Relaxed surfaces of CaIrIn2 (Pnma)

Miller indices refer to the conventional cell with roughly a = 16.0 Å, b = 7.8 Å, c = 5.7 Å. A slab's termination, or an adsorbate's site, needn't be the most stable one. Unless it was free, the lattice is the bulk crystal's, which may come from another functional.

A (101) slab with Ca2In4 beyond the crystal's formula (16 Ca, 32 In and 14 Ir atoms), relaxed in r2SCAN:
62
Lattice="7.8377 0 0 0 16.9664 0 0 0 24.7626" pbc="T T F"
Ca 5.878 5.12 7.753
Ca 5.878 0.821 7.967
Ca 5.878 13.404 8.098
In 4.342 10.189 8.191
In 7.415 10.189 8.191
In 0.444 7.277 8.371
In 3.475 7.277 8.371
In 0.484 3.02 8.573
In 3.435 3.02 8.573
In 0.486 15.636 8.717
In 3.433 15.636 8.717
Ca 1.959 12.364 8.962
Ir 1.959 9.421 9.202
Ir 1.959 5.231 9.316
Ir 1.959 0.855 9.357
Ir 5.878 3.028 9.841
Ir 5.878 15.649 10.044
Ir 5.878 11.401 10.124
Ca 5.878 8.291 10.536
In 4.32 5.177 10.709
In 7.437 5.177 10.709
In 4.296 0.89 10.824
In 7.46 0.89 10.824
In 4.314 13.547 10.979
In 7.442 13.547 10.979
In 0.411 10.468 11.251
In 3.508 10.468 11.251
Ca 1.959 7.428 11.491
Ca 1.959 2.998 11.65
Ca 1.959 15.822 11.872
Ir 1.959 12.664 12.053
Ir 5.878 6.24 12.71
Ca 5.878 3.082 12.891
Ca 5.878 15.907 13.113
Ca 5.878 11.477 13.271
In 4.33 8.436 13.511
In 7.427 8.436 13.511
In 0.396 5.357 13.783
In 3.523 5.357 13.783
In 0.378 1.048 13.939
In 3.541 1.048 13.939
In 0.401 13.727 14.053
In 3.518 13.727 14.053
Ca 1.959 10.614 14.227
Ir 1.959 7.504 14.639
Ir 1.959 3.256 14.719
Ir 1.959 15.876 14.921
Ir 5.878 1.083 15.406
Ir 5.878 13.673 15.447
Ir 5.878 9.483 15.561
Ca 5.878 6.54 15.8
In 4.405 3.268 16.045
In 7.352 3.268 16.045
In 4.403 15.884 16.19
In 7.354 15.884 16.19
In 4.363 11.627 16.391
In 7.394 11.627 16.391
In 0.423 8.716 16.572
In 3.496 8.716 16.572
Ca 1.959 5.501 16.664
Ca 1.959 1.117 16.795
Ca 1.959 13.784 17.009

A (101) slab with Ca2In6 beyond the crystal's formula (16 Ca, 34 In and 14 Ir atoms), relaxed in r2SCAN:
64
Lattice="7.8377 0 0 0 16.9664 0 0 0 25.3333" pbc="T T F"
In 5.878 8.03 7.066
Ca 5.878 4.975 7.89
Ca 5.878 0.788 8.262
In 4.33 10.264 8.444
In 7.427 10.264 8.444
Ca 5.878 13.41 8.394
In 0.462 7.242 8.575
In 3.457 7.242 8.575
In 0.489 2.995 8.853
In 3.43 2.995 8.853
In 0.478 15.619 9.028
In 3.441 15.619 9.028
Ca 1.959 12.368 9.236
Ir 1.959 9.403 9.483
Ir 1.959 5.209 9.592
Ir 1.959 0.829 9.66
Ir 5.878 2.998 10.11
Ir 5.878 11.435 10.438
Ir 5.878 15.637 10.358
Ca 5.878 8.334 10.836
In 4.335 5.172 10.941
In 7.422 5.172 10.941
In 4.3 0.877 11.121
In 7.457 0.877 11.121
In 4.314 13.549 11.316
In 7.443 13.549 11.316
In 0.414 10.493 11.531
In 3.505 10.493 11.531
Ca 1.959 7.427 11.71
Ca 1.959 3.003 11.908
Ca 1.959 15.815 12.183
Ir 1.959 12.664 12.376
Ir 5.878 6.241 12.957
Ca 5.878 3.09 13.15
Ca 5.878 15.902 13.425
Ca 5.878 11.477 13.624
In 4.333 8.411 13.803
In 7.424 8.411 13.803
In 0.395 5.355 14.018
In 3.524 5.355 14.018
In 0.381 1.061 14.212
In 3.538 1.061 14.212
In 0.416 13.733 14.392
In 3.503 13.733 14.392
Ca 1.959 10.57 14.497
Ir 1.959 7.47 14.895
Ir 1.959 3.267 14.975
Ir 1.959 15.907 15.223
Ir 5.878 1.109 15.673
Ir 5.878 13.695 15.742
Ir 5.878 9.502 15.85
Ca 5.878 6.537 16.098
In 4.397 3.285 16.305
In 7.36 3.285 16.305
In 4.408 15.91 16.48
In 7.349 15.91 16.48
In 4.381 11.662 16.758
In 7.376 11.662 16.758
Ca 1.959 5.495 16.94
In 0.411 8.64 16.889
In 3.508 8.64 16.889
Ca 1.959 1.15 17.071
Ca 1.959 13.929 17.443
In 1.959 10.874 18.268

A (101) slab with Ca4In4 beyond the crystal's formula (18 Ca, 32 In and 14 Ir atoms), relaxed in r2SCAN:
64
Lattice="7.8377 0 0 0 16.9664 0 0 0 26.8641" pbc="T T F"
Ca 1.959 15.747 7.791
Ca 5.878 3.116 8.783
Ca 5.878 15.883 9.055
In 4.342 8.268 9.233
In 7.414 8.268 9.233
Ca 5.878 11.529 9.152
In 0.432 5.349 9.425
In 3.487 5.349 9.425
In 0.438 1.115 9.586
In 3.481 1.115 9.586
In 0.418 13.674 9.754
In 3.501 13.674 9.754
Ca 1.959 10.458 9.987
Ir 1.959 7.491 10.228
Ir 1.959 3.31 10.369
Ir 1.959 15.889 10.455
Ir 5.878 1.121 11.018
Ir 5.878 9.471 11.159
Ir 5.878 13.682 11.243
Ca 5.878 6.384 11.586
In 4.313 3.27 11.745
In 7.444 3.27 11.745
In 4.316 15.917 11.89
In 7.44 15.917 11.89
In 4.289 11.594 12.024
In 7.468 11.594 12.024
In 0.412 8.533 12.293
In 3.507 8.533 12.293
Ca 1.959 5.502 12.542
Ca 1.959 1.102 12.662
Ca 1.959 13.833 12.884
Ir 1.959 10.695 13.144
Ir 5.878 4.333 13.72
Ca 5.878 1.195 13.98
Ca 5.878 13.926 14.202
Ca 5.878 9.526 14.322
In 4.331 6.496 14.571
In 7.426 6.496 14.571
In 0.37 3.434 14.84
In 3.549 3.434 14.84
In 0.397 16.078 14.975
In 3.522 16.078 14.975
In 0.394 11.758 15.119
In 3.525 11.758 15.119
Ca 1.959 8.645 15.278
Ir 1.959 1.346 15.621
Ir 1.959 5.557 15.706
Ir 1.959 13.907 15.846
Ir 5.878 16.106 16.409
Ir 5.878 11.719 16.495
Ir 5.878 7.537 16.636
Ca 5.878 4.571 16.877
In 4.337 1.355 17.111
In 7.42 1.355 17.111
In 4.357 13.914 17.278
In 7.4 13.914 17.278
In 4.351 9.68 17.44
In 7.406 9.68 17.44
In 0.423 6.761 17.632
In 3.495 6.761 17.632
Ca 1.959 3.499 17.712
Ca 1.959 16.112 17.809
Ca 1.959 11.912 18.081
Ca 5.878 16.248 19.073

A (101) slab with In6 beyond the crystal's formula (14 Ca, 34 In and 14 Ir atoms), relaxed in r2SCAN:
62
Lattice="7.8377 0 0 0 16.9664 0 0 0 24.7626" pbc="T T F"
Ca 5.878 0.895 7.948
In 5.878 5.14 7.903
Ca 5.878 13.394 8.039
In 4.343 10.122 8.184
In 7.413 10.122 8.184
In 0.404 7.138 8.409
In 3.515 7.138 8.409
In 0.475 3.095 8.618
In 3.444 3.095 8.618
In 0.488 15.681 8.68
In 3.431 15.681 8.68
Ca 1.959 12.317 8.907
Ir 1.959 9.323 9.125
Ir 1.959 0.906 9.325
Ir 1.959 5.21 9.471
Ir 5.878 3.054 9.864
Ir 5.878 15.661 9.962
Ir 5.878 11.398 10.066
Ca 5.878 8.273 10.606
In 4.305 0.909 10.811
In 7.452 0.909 10.811
In 4.325 5.174 10.821
In 7.432 5.174 10.821
In 4.312 13.552 10.903
In 7.445 13.552 10.903
In 0.417 10.46 11.192
In 3.502 10.46 11.192
Ca 1.959 7.44 11.545
Ca 1.959 2.996 11.703
Ca 1.959 15.849 11.838
Ir 1.959 12.651 11.964
Ir 5.878 6.253 12.798
Ca 5.878 3.055 12.924
Ca 5.878 15.908 13.06
Ca 5.878 11.465 13.217
In 4.336 8.445 13.57
In 7.421 8.445 13.57
In 0.393 5.353 13.859
In 3.526 5.353 13.859
In 0.406 13.73 13.941
In 3.513 13.73 13.941
In 0.386 1.029 13.952
In 3.533 1.029 13.952
Ca 1.959 10.632 14.156
Ir 1.959 7.506 14.697
Ir 1.959 3.243 14.801
Ir 1.959 15.85 14.899
Ir 5.878 13.694 15.291
Ir 5.878 1.032 15.438
Ir 5.878 9.581 15.637
Ca 5.878 6.587 15.855
In 4.406 3.223 16.082
In 7.35 3.223 16.082
In 4.394 15.809 16.144
In 7.362 15.809 16.144
In 4.323 11.766 16.354
In 7.434 11.766 16.354
In 0.424 8.783 16.579
In 3.495 8.783 16.579
Ca 1.959 5.51 16.724
Ca 1.959 1.043 16.814
In 1.959 13.764 16.86

A (101) slab with Ca2In4 beyond the crystal's formula (32 Ca, 64 In and 30 Ir atoms), relaxed in r2SCAN:
126
Lattice="15.6755 0 0 0 16.9664 0 0 0 25.3333" pbc="T T F"
Ca 13.711 5.149 7.907
Ir 13.72 7.985 8.013
Ca 5.884 5.121 8.051
Ca 5.89 0.85 8.247
Ca 13.705 0.832 8.256
Ca 13.716 13.458 8.346
Ca 5.878 13.411 8.378
In 0.52 7.239 8.505
In 11.242 7.246 8.509
In 4.329 10.214 8.465
In 7.422 10.221 8.465
In 12.171 10.185 8.456
In 15.271 10.18 8.462
In 3.506 7.284 8.702
In 8.252 7.294 8.699
In 0.478 3.035 8.859
In 3.436 3.032 8.862
In 8.325 3.038 8.869
In 11.275 3.041 8.862
In 0.477 15.672 8.97
In 3.437 15.665 8.996
In 8.324 15.651 9.012
In 11.274 15.656 8.99
Ca 1.952 12.373 9.258
Ca 9.809 12.377 9.254
Ir 1.98 9.431 9.485
Ir 9.779 9.436 9.478
Ir 1.957 0.869 9.641
Ir 9.8 0.868 9.64
Ir 1.953 5.239 9.62
Ir 9.802 5.246 9.611
Ir 5.88 3.038 10.133
Ir 13.714 3.016 10.127
Ir 13.726 11.468 10.347
Ir 5.878 15.651 10.31
Ir 13.717 15.653 10.337
Ir 5.868 11.404 10.397
Ca 13.727 8.296 10.775
Ca 5.866 8.315 10.851
In 4.323 5.183 11.003
In 7.44 5.188 11.008
In 12.153 5.166 10.981
In 15.271 5.163 10.975
In 4.304 0.897 11.103
In 7.459 0.896 11.106
In 12.132 0.892 11.113
In 15.294 0.893 11.11
In 7.436 13.548 11.267
In 4.313 13.557 11.261
In 12.157 13.558 11.266
In 15.286 13.567 11.258
In 0.413 10.496 11.53
In 8.245 10.483 11.536
In 11.363 10.487 11.513
In 3.493 10.494 11.555
Ca 1.936 7.439 11.766
Ca 9.82 7.438 11.758
Ca 1.97 2.993 11.933
Ca 9.786 2.994 11.938
Ca 1.961 15.835 12.152
Ca 9.795 15.822 12.157
Ir 1.955 12.713 12.349
Ir 9.802 12.669 12.327
Ir 5.874 6.236 13.006
Ir 13.72 6.191 12.984
Ca 5.88 3.082 13.177
Ca 13.714 3.069 13.182
Ca 5.89 15.911 13.396
Ca 13.705 15.911 13.401
Ca 5.856 11.466 13.575
Ca 13.74 11.465 13.567
In 4.312 8.418 13.82
In 7.431 8.422 13.797
In 12.182 8.411 13.778
In 15.262 8.409 13.803
In 0.39 5.338 14.076
In 3.519 5.347 14.067
In 11.363 5.347 14.072
In 8.24 5.357 14.066
In 0.381 1.045 14.223
In 3.543 1.046 14.22
In 8.217 1.042 14.227
In 11.372 1.041 14.231
In 8.236 13.717 14.325
In 11.353 13.721 14.33
In 0.404 13.742 14.358
In 3.522 13.739 14.353
Ca 9.809 10.589 14.482
Ca 1.948 10.608 14.559
Ir 9.808 7.5 14.937
Ir 1.959 3.251 14.996
Ir 9.798 3.253 15.023
Ir 1.949 7.436 14.987
Ir 1.962 15.888 15.207
Ir 9.795 15.866 15.201
Ir 5.876 1.07 15.694
Ir 13.719 1.069 15.692
Ir 5.874 13.659 15.722
Ir 13.722 13.666 15.713
Ir 13.695 9.474 15.848
Ir 5.896 9.468 15.856
Ca 5.867 6.528 16.079
Ca 13.724 6.531 16.076
In 4.401 3.248 16.344
In 12.239 3.239 16.337
In 7.352 3.254 16.321
In 15.199 3.233 16.363
In 4.401 15.863 16.471
In 7.351 15.866 16.464
In 12.24 15.872 16.471
In 15.198 15.869 16.475
In 7.423 11.611 16.634
In 12.17 11.62 16.632
In 4.433 11.659 16.825
In 15.155 11.665 16.828
In 0.405 8.724 16.872
In 3.504 8.719 16.877
In 8.253 8.684 16.869
In 11.347 8.69 16.869
Ca 1.96 5.446 16.987
Ca 9.797 5.493 16.955
Ca 1.97 1.106 17.078
Ca 9.786 1.088 17.087
Ir 1.955 10.919 17.32
Ca 9.792 13.784 17.282
Ca 1.964 13.755 17.426

A (101) slab with Ca6In4 beyond the crystal's formula (20 Ca, 32 In and 14 Ir atoms), relaxed in r2SCAN:
66
Lattice="7.8377 0 0 0 16.9664 0 0 0 27.4314" pbc="T T F"
Ca 1.959 4.946 7.876
Ca 1.959 0.7 8.085
Ca 5.878 5.034 9.012
Ca 5.878 0.796 9.337
In 4.33 10.25 9.536
In 7.426 10.25 9.536
Ca 5.878 13.451 9.467
In 0.399 7.34 9.601
In 3.52 7.34 9.601
In 0.401 2.97 9.875
In 3.517 2.97 9.875
In 0.419 15.575 10.074
In 3.5 15.575 10.074
Ca 1.959 12.422 10.324
Ir 1.959 9.451 10.527
Ir 1.959 5.266 10.596
Ir 1.959 0.816 10.766
Ir 5.878 3.031 11.304
Ir 5.878 11.408 11.478
Ir 5.878 15.612 11.54
Ca 5.878 8.327 11.849
In 4.324 5.213 11.969
In 7.433 5.213 11.969
In 4.322 0.872 12.185
In 7.435 0.872 12.185
In 4.307 13.529 12.383
In 7.449 13.529 12.383
In 0.413 10.479 12.597
In 3.506 10.479 12.597
Ca 1.959 7.458 12.765
Ca 1.959 3.045 12.91
Ca 1.959 15.761 13.182
Ir 1.959 12.627 13.464
Ir 5.878 6.277 13.968
Ca 5.878 3.143 14.249
Ca 5.878 15.859 14.521
Ca 5.878 11.447 14.666
In 4.332 8.426 14.834
In 7.425 8.426 14.834
In 0.389 5.376 15.048
In 3.53 5.376 15.048
In 0.403 1.066 15.246
In 3.516 1.066 15.246
In 0.405 13.691 15.462
In 3.514 13.691 15.462
Ca 1.959 10.578 15.582
Ir 1.959 3.292 15.891
Ir 1.959 7.496 15.954
Ir 1.959 15.874 16.127
Ir 5.878 1.122 16.665
Ir 5.878 13.638 16.835
Ir 5.878 9.454 16.905
Ca 5.878 6.482 17.107
In 4.338 3.329 17.357
In 7.419 3.329 17.357
In 4.32 15.934 17.556
In 7.436 15.934 17.556
In 4.318 11.564 17.831
In 7.439 11.564 17.831
In 0.411 8.654 17.895
In 3.508 8.654 17.895
Ca 1.959 5.454 17.964
Ca 1.959 1.142 18.094
Ca 1.959 13.871 18.419
Ca 5.878 1.238 19.346
Ca 5.878 13.958 19.555

A (101) slab with In6Ir2 beyond the crystal's formula (14 Ca, 34 In and 16 Ir atoms), relaxed in r2SCAN:
64
Lattice="7.8377 0 0 0 16.9664 0 0 0 25.3333" pbc="T T F"
Ir 5.878 7.789 8.064
Ca 5.878 0.94 8.207
In 5.878 5.103 8.174
Ca 5.878 13.43 8.262
In 4.379 10.059 8.416
In 7.378 10.059 8.416
In 0.492 7.11 8.641
In 3.427 7.11 8.641
In 0.492 3.124 8.924
In 3.427 3.124 8.924
In 0.474 15.731 8.918
In 3.445 15.731 8.918
Ca 1.959 12.276 9.137
Ir 1.959 9.357 9.414
Ir 1.959 0.917 9.596
Ir 1.959 5.215 9.866
Ir 5.878 3.089 10.11
Ir 5.878 15.673 10.216
Ir 5.878 11.472 10.291
Ca 5.878 8.288 10.836
In 4.314 0.923 11.075
In 7.442 0.923 11.075
In 4.307 13.57 11.147
In 7.449 13.57 11.147
In 4.323 5.17 11.152
In 7.434 5.17 11.152
In 0.406 10.499 11.457
In 3.513 10.499 11.457
Ca 1.959 7.486 11.835
Ca 1.959 2.968 12.017
Ca 1.959 15.876 12.101
Ir 1.959 12.697 12.21
Ir 5.878 6.208 13.123
Ca 5.878 3.028 13.233
Ca 5.878 15.936 13.316
Ca 5.878 11.418 13.499
In 4.325 8.405 13.876
In 7.431 8.405 13.876
In 0.389 5.335 14.187
In 3.53 5.335 14.187
In 0.404 13.734 14.181
In 3.515 13.734 14.181
In 0.395 1.015 14.258
In 3.524 1.015 14.258
Ca 1.959 10.616 14.498
Ir 1.959 7.432 15.042
Ir 1.959 3.232 15.118
Ir 1.959 15.815 15.224
Ir 5.878 13.69 15.468
Ir 5.878 1.021 15.738
Ir 5.878 9.547 15.919
Ca 5.878 6.628 16.196
In 4.393 3.174 16.415
In 7.364 3.174 16.415
In 4.411 15.78 16.409
In 7.346 15.78 16.409
In 4.41 11.795 16.692
In 7.346 11.795 16.692
In 0.46 8.846 16.917
In 3.459 8.846 16.917
Ca 1.959 0.998 17.127
Ca 1.959 5.474 17.071
In 1.959 13.801 17.159
Ir 1.959 11.115 17.27

A (101) slab (16 Ca, 32 In and 16 Ir atoms), relaxed in r2SCAN:
64
Lattice="7.8377 0 0 0 16.9664 0 0 0 25.3333" pbc="T T F"
Ca 5.878 5.161 7.918
Ir 5.878 8.013 8.021
Ca 5.878 0.861 8.247
Ca 5.878 13.466 8.349
In 4.326 10.215 8.441
In 7.431 10.215 8.441
In 0.488 7.252 8.563
In 3.431 7.252 8.563
In 0.482 3.057 8.869
In 3.437 3.057 8.869
In 0.477 15.688 8.982
In 3.442 15.688 8.982
Ca 1.959 12.386 9.251
Ir 1.959 9.452 9.467
Ir 1.959 0.883 9.634
Ir 1.959 5.252 9.64
Ir 5.878 3.026 10.127
Ir 5.878 11.468 10.349
Ir 5.878 15.661 10.322
Ca 5.878 8.323 10.793
In 4.318 5.172 10.996
In 7.439 5.172 10.996
In 4.301 0.903 11.108
In 7.456 0.903 11.108
In 4.316 13.565 11.261
In 7.44 13.565 11.261
In 0.409 10.514 11.524
In 3.51 10.514 11.524
Ca 1.959 7.454 11.751
Ca 1.959 2.989 11.942
Ca 1.959 15.836 12.145
Ir 1.959 12.712 12.34
Ir 5.878 6.193 12.993
Ca 5.878 3.068 13.188
Ca 5.878 15.916 13.391
Ca 5.878 11.451 13.582
In 4.328 8.39 13.809
In 7.429 8.39 13.809
In 0.397 5.34 14.073
In 3.522 5.34 14.073
In 0.382 1.035 14.225
In 3.537 1.035 14.225
In 0.399 13.733 14.337
In 3.52 13.733 14.337
Ca 1.959 10.581 14.541
Ir 1.959 3.243 15.011
Ir 1.959 7.436 14.984
Ir 1.959 15.878 15.206
Ir 5.878 1.055 15.699
Ir 5.878 13.652 15.693
Ir 5.878 9.453 15.866
Ca 5.878 6.518 16.082
In 4.396 3.216 16.352
In 7.36 3.216 16.352
In 4.401 15.847 16.464
In 7.356 15.847 16.464
In 4.407 11.652 16.77
In 7.35 11.652 16.77
In 0.407 8.69 16.893
In 3.512 8.69 16.893
Ca 1.959 5.438 16.985
Ca 1.959 1.077 17.087
Ir 1.959 10.892 17.312
Ca 1.959 13.743 17.415

A (101) slab with Ca4In2 beyond the crystal's formula (18 Ca, 30 In and 14 Ir atoms), relaxed in r2SCAN:
62
Lattice="7.8377 0 0 0 16.9664 0 0 0 24.7626" pbc="T T F"
Ca 5.842 5.13 7.774
Ca 7.413 10.052 7.801
Ca 5.913 0.848 7.972
Ca 5.785 13.527 8.083
In 4.214 10.218 8.161
In 3.468 7.268 8.332
In 0.47 7.139 8.421
In 3.46 2.993 8.586
In 0.496 3.063 8.586
In 0.467 15.65 8.687
In 3.422 15.687 8.697
Ca 1.996 12.424 9.046
Ir 1.91 9.334 9.218
Ir 1.943 0.872 9.354
Ir 2.039 5.192 9.406
Ir 5.897 3.042 9.864
Ir 5.838 11.401 9.995
Ir 5.874 15.682 10.053
Ca 5.898 8.317 10.551
In 7.46 5.178 10.741
In 4.293 0.899 10.827
In 7.461 0.902 10.827
In 4.363 5.183 10.769
In 7.404 13.526 10.926
In 4.323 13.562 10.981
In 0.362 10.465 11.143
In 3.488 10.48 11.238
Ca 1.943 7.436 11.529
Ca 1.968 2.996 11.668
Ca 1.939 15.822 11.846
Ir 1.926 12.665 12.009
Ir 5.912 6.239 12.753
Ca 5.898 3.083 12.917
Ca 5.87 15.909 13.095
Ca 5.895 11.469 13.234
In 4.35 8.425 13.524
In 7.476 8.439 13.62
In 3.515 5.343 13.782
In 0.433 5.378 13.836
In 0.377 1.036 13.935
In 3.544 1.038 13.936
In 0.377 13.726 14.022
In 3.475 13.721 13.994
Ca 1.94 10.588 14.212
Ir 1.964 3.222 14.71
Ir 2 7.503 14.768
Ir 1.941 15.862 14.898
Ir 5.894 1.066 15.408
Ir 5.799 13.712 15.357
Ir 5.927 9.57 15.544
Ca 5.842 6.48 15.717
In 4.416 3.218 16.066
In 7.371 3.255 16.076
In 7.341 15.841 16.176
In 4.377 15.911 16.177
In 7.367 11.766 16.342
In 4.37 11.637 16.431
In 3.624 8.687 16.602
Ca 2.053 5.378 16.68
Ca 1.924 1.09 16.791
Ca 0.425 8.852 16.962
Ca 1.996 13.775 16.988

A (101) slab with Ca2 beyond the crystal's formula (18 Ca, 32 In and 16 Ir atoms), relaxed in r2SCAN:
66
Lattice="7.8377 0 0 0 16.9664 0 0 0 26.8641" pbc="T T F"
Ca 1.959 15.804 7.782
Ca 5.878 3.191 8.682
Ir 5.878 6.08 8.77
Ca 5.878 15.915 9.047
Ca 5.878 11.582 9.121
In 4.327 8.289 9.188
In 7.43 8.289 9.188
In 0.483 5.329 9.332
In 3.436 5.329 9.332
In 0.435 1.155 9.604
In 3.484 1.155 9.604
In 0.411 13.721 9.73
In 3.508 13.721 9.73
Ca 1.959 10.477 9.988
Ir 1.959 7.528 10.22
Ir 1.959 3.332 10.397
Ir 1.959 15.914 10.45
Ir 5.878 1.121 11.013
Ir 5.878 9.524 11.099
Ir 5.878 13.698 11.223
Ca 5.878 6.408 11.545
In 4.309 3.264 11.757
In 7.448 3.264 11.757
In 4.319 15.93 11.888
In 7.438 15.93 11.888
In 4.294 11.61 12.018
In 7.463 11.61 12.018
In 0.407 8.574 12.283
In 3.512 8.574 12.283
Ca 1.959 5.523 12.518
Ca 1.959 1.095 12.673
Ca 1.959 13.844 12.874
Ir 1.959 10.734 13.137
Ir 5.878 4.295 13.727
Ca 5.878 1.184 13.99
Ca 5.878 13.934 14.191
Ca 5.878 9.505 14.346
In 4.326 6.455 14.581
In 7.431 6.455 14.581
In 0.375 3.418 14.846
In 3.544 3.418 14.846
In 0.4 16.065 14.976
In 3.519 16.065 14.976
In 0.39 11.765 15.107
In 3.529 11.765 15.107
Ca 1.959 8.621 15.319
Ir 1.959 1.331 15.642
Ir 1.959 5.505 15.765
Ir 1.959 13.908 15.851
Ir 5.878 16.081 16.415
Ir 5.878 11.696 16.467
Ir 5.878 7.501 16.644
Ca 5.878 4.552 16.876
In 4.329 1.307 17.134
In 7.427 1.307 17.134
In 4.354 13.874 17.26
In 7.403 13.874 17.26
In 4.402 9.699 17.532
In 7.355 9.699 17.532
Ca 1.959 3.447 17.743
In 0.408 6.74 17.677
In 3.511 6.74 17.677
Ca 1.959 16.08 17.817
Ir 1.959 8.949 18.095
Ca 1.959 11.838 18.182
Ca 5.878 16.191 19.082

A (101) slab with In12Ir2 beyond the crystal's formula (12 Ca, 36 In and 14 Ir atoms), relaxed in r2SCAN:
62
Lattice="7.8377 0 0 0 16.9664 0 0 0 24.7626" pbc="T T F"
In 5.878 0.844 8.037
In 5.878 5.239 7.97
Ca 5.878 13.417 8.036
In 4.34 10.132 8.192
In 7.417 10.132 8.192
In 0.431 7.128 8.424
In 3.488 7.128 8.424
In 0.458 3.021 8.59
In 3.46 3.021 8.59
In 0.47 15.742 8.662
In 3.449 15.742 8.662
Ca 1.959 12.355 8.909
Ir 1.959 9.327 9.136
Ir 1.959 0.901 9.385
Ir 1.959 5.142 9.46
Ir 5.878 3.035 9.81
Ir 5.878 15.682 9.966
Ir 5.878 11.416 10.074
Ca 5.878 8.266 10.6
In 4.301 0.918 10.845
In 7.455 0.918 10.845
In 4.335 5.139 10.819
In 7.422 5.139 10.819
In 4.312 13.576 10.894
In 7.445 13.576 10.894
In 0.415 10.466 11.198
In 3.503 10.466 11.198
Ca 1.959 7.408 11.529
Ca 1.959 3.005 11.708
Ca 1.959 15.852 11.836
Ir 1.959 12.669 11.94
Ir 5.878 6.235 12.823
Ca 5.878 3.052 12.927
Ca 5.878 15.899 13.055
Ca 5.878 11.496 13.233
In 4.334 8.438 13.565
In 7.422 8.438 13.565
In 0.383 1.02 13.918
In 3.536 1.02 13.918
In 0.393 5.329 13.869
In 3.526 5.329 13.869
In 0.416 13.765 13.943
In 3.503 13.765 13.943
Ca 1.959 10.639 14.163
Ir 1.959 7.488 14.688
Ir 1.959 3.223 14.797
Ir 1.959 15.869 14.953
Ir 5.878 13.762 15.302
Ir 5.878 1.037 15.377
Ir 5.878 9.578 15.626
Ca 5.878 6.55 15.853
In 4.389 3.162 16.101
In 7.368 3.162 16.101
In 4.377 15.883 16.172
In 7.379 15.883 16.172
In 4.35 11.776 16.338
In 7.407 11.776 16.338
In 0.421 8.772 16.57
In 3.498 8.772 16.57
In 1.959 1.094 16.726
Ca 1.959 5.487 16.727
In 1.959 13.665 16.792

A (101) slab with Ca8In4 beyond the crystal's formula (22 Ca, 32 In and 14 Ir atoms), relaxed in r2SCAN:
68
Lattice="7.8377 0 0 0 16.9664 0 0 0 27.7377" pbc="T T F"
Ca 1.959 7.401 7.896
Ca 1.959 3.068 8.034
Ca 1.959 15.681 8.249
Ca 5.878 3.06 9.106
Ca 5.878 15.793 9.482
Ca 5.878 11.468 9.628
In 0.374 5.304 9.749
In 3.545 5.304 9.749
In 4.351 8.419 9.672
In 7.405 8.419 9.672
In 0.398 0.995 10.01
In 3.521 0.995 10.01
In 0.416 13.615 10.249
In 3.503 13.615 10.249
Ca 1.959 10.483 10.486
Ir 1.959 7.419 10.713
Ir 1.959 3.197 10.805
Ir 1.959 15.821 10.929
Ir 5.878 1.065 11.436
Ir 5.878 9.482 11.684
Ir 5.878 13.662 11.707
Ca 5.878 6.414 11.982
In 4.339 3.278 12.083
In 7.418 3.278 12.083
In 4.323 15.884 12.34
In 7.433 15.884 12.34
In 4.301 11.581 12.556
In 7.456 11.581 12.556
In 0.417 8.563 12.741
In 3.501 8.563 12.741
Ca 1.959 5.499 12.879
Ca 1.959 1.11 13.056
Ca 1.959 13.803 13.36
Ir 1.959 10.702 13.658
Ir 5.878 4.326 14.08
Ca 5.878 1.226 14.378
Ca 5.878 13.919 14.682
Ca 5.878 9.53 14.859
In 4.336 6.466 14.997
In 7.42 6.466 14.997
In 0.382 3.448 15.182
In 3.537 3.448 15.182
In 0.404 16.111 15.398
In 3.514 16.111 15.398
In 0.42 11.751 15.655
In 3.499 11.751 15.655
Ca 1.959 8.614 15.756
Ir 1.959 1.366 16.03
Ir 1.959 5.547 16.054
Ir 1.959 13.963 16.301
Ir 5.878 16.174 16.809
Ir 5.878 11.831 16.933
Ir 5.878 7.61 17.025
Ca 5.878 4.545 17.251
In 4.335 1.413 17.489
In 7.422 1.413 17.489
In 4.317 14.033 17.728
In 7.44 14.033 17.728
In 4.293 9.724 17.988
In 7.464 9.724 17.988
Ca 1.959 3.56 18.109
In 0.433 6.609 18.066
In 3.486 6.609 18.066
Ca 1.959 16.202 18.255
Ca 1.959 11.969 18.632
Ca 5.878 16.314 19.489
Ca 5.878 11.961 19.703
Ca 5.878 7.628 19.842

A (101) slab with In12Ir4 beyond the crystal's formula (12 Ca, 36 In and 16 Ir atoms), relaxed in r2SCAN:
64
Lattice="7.8377 0 0 0 16.9664 0 0 0 25.3333" pbc="T T F"
Ir 5.878 7.82 8.07
In 5.878 5.159 8.226
In 5.878 0.864 8.307
Ca 5.878 13.437 8.256
In 4.375 10.083 8.426
In 7.381 10.083 8.426
In 0.498 7.127 8.643
In 3.421 7.127 8.643
In 0.488 3.055 8.902
In 3.431 3.055 8.902
In 0.454 15.791 8.894
In 3.465 15.791 8.894
Ca 1.959 12.304 9.129
Ir 1.959 9.372 9.428
Ir 1.959 0.906 9.663
Ir 1.959 5.181 9.832
Ir 5.878 3.068 10.034
Ir 5.878 15.688 10.231
Ir 5.878 11.494 10.309
Ca 5.878 8.294 10.839
In 4.31 0.935 11.113
In 7.446 0.935 11.113
In 4.33 5.137 11.138
In 7.426 5.137 11.138
In 4.303 13.592 11.139
In 7.454 13.592 11.139
In 0.404 10.511 11.47
In 3.515 10.511 11.47
Ca 1.959 7.457 11.813
Ca 1.959 2.987 12.024
Ca 1.959 15.874 12.088
Ir 1.959 12.722 12.201
Ir 5.878 6.183 13.133
Ca 5.878 3.03 13.245
Ca 5.878 15.917 13.309
Ca 5.878 11.447 13.52
In 4.322 8.394 13.863
In 7.434 8.394 13.863
In 0.391 1.003 14.221
In 3.527 1.003 14.221
In 0.384 5.313 14.195
In 3.535 5.313 14.195
In 0.412 13.768 14.195
In 3.507 13.768 14.195
Ca 1.959 10.61 14.495
Ir 1.959 7.41 15.025
Ir 1.959 3.216 15.102
Ir 1.959 15.836 15.3
Ir 5.878 13.724 15.501
Ir 5.878 1.032 15.67
Ir 5.878 9.532 15.905
Ca 5.878 6.6 16.204
In 4.373 3.114 16.44
In 7.384 3.114 16.44
In 4.406 15.849 16.431
In 7.35 15.849 16.431
In 4.417 11.778 16.69
In 7.34 11.778 16.69
In 0.456 8.822 16.907
In 3.463 8.822 16.907
In 1.959 1.074 17.026
Ca 1.959 5.468 17.077
In 1.959 13.745 17.107
Ir 1.959 11.084 17.264
